Relaxed point defects in Pd5Ge2 (C2/c)

Each is one defect in a periodic cell, named by the atoms that it adds and removes. Nearby atoms may have rearranged, and its site needn't be the most stable one. Unless it was free, the lattice is the bulk crystal's, which may come from another functional.

One interstitial S atom (Ge20Pd50S), relaxed in r2SCAN with the lattice free:
71
Lattice="6.9601 3.0239 -5.5219 6.5307 -9.3526 -0.1 -5.8541 -9.2796 -5.4544" pbc="T T T"
Pd 4.653 -8.879 -9.942
Pd 0.981 -6.083 -9.657
Pd 3.924 -12.206 -9.493
Pd 3.852 -5.954 -9.486
Ge 5.915 -10.856 -8.678
Ge -0.56 -7.759 -8.608
Pd 8.597 -11.621 -8.507
Pd 2.086 -8.394 -8.485
Pd 6.269 -13.277 -8.253
Ge 2.323 -10.789 -8.298
Pd -0.289 -10.172 -8.31
Pd 6.104 -7.152 -8.152
Ge 2.287 -4.689 -8.089
Ge 8.788 -7.917 -7.981
Pd 4.425 -9.337 -7.292
Pd 4.393 -16.024 -7.162
Pd 4.318 -3.465 -7.071
Pd 0.88 -12.443 -6.938
Pd 7.211 -9.622 -6.947
Pd 0.733 -6.44 -6.936
Pd 7.19 -3.336 -6.9
Pd 3.728 -13.044 -6.773
Pd 10.05 -9.893 -6.716
Pd -2.79 -9.563 -6.712
Pd 3.593 -6.471 -6.717
Ge -0.731 -10.776 -5.889
Pd 1.706 -9.961 -5.842
Ge 5.775 -7.782 -5.779
Ge -0.787 -4.844 -5.847
Pd 1.904 -16.397 -5.711
Pd 1.807 -4.043 -5.735
Ge 5.618 -1.648 -5.703
S 3.868 -10.899 -5.567
Pd 8.277 -7.193 -5.615
Pd 8.235 -0.929 -5.571
Pd -0.536 -14.603 -5.523
Pd 5.792 0.79 -5.533
Ge 1.966 -14.015 -5.358
Pd 5.838 -5.399 -5.426
Pd 6.033 -11.832 -5.301
Ge -4.406 -10.794 -5.334
Pd -0.597 -8.399 -5.3
Ge 8.445 -4.772 -5.339
Ge 1.998 -7.599 -5.187
Ge 1.943 -1.666 -5.147
Pd 4.013 -8.752 -4.365
Pd 10.517 -5.866 -4.387
Pd -2.381 -5.976 -4.319
Pd 4.002 -2.88 -4.325
Pd 0.532 -12.174 -4.19
Pd 6.862 -9.352 -4.199
Pd 6.901 -3.108 -4.202
Pd 0.479 -6.004 -4.099
Pd 3.35 -5.771 -3.976
Pd 3.249 0.271 -3.982
Pd 3.319 -12.464 -3.844
Ge 5.413 -4.698 -2.962
Pd 1.472 -8.52 -2.881
Ge -1.076 -7.755 -2.945
Pd 7.995 -5.407 -2.927
Ge 5.419 -11.006 -2.841
Pd 5.601 -7.11 -2.755
Ge 8.183 -7.819 -2.718
Pd 1.5 -2.272 -2.727
Pd -0.873 -4.047 -2.551
Ge 1.773 -4.684 -2.428
Pd 3.819 -9.591 -1.644
Pd 3.817 -3.431 -1.601
Pd 6.695 -9.41 -1.48
Pd 3.079 -6.651 -1.296
Ge 5.152 -7.745 -0.343
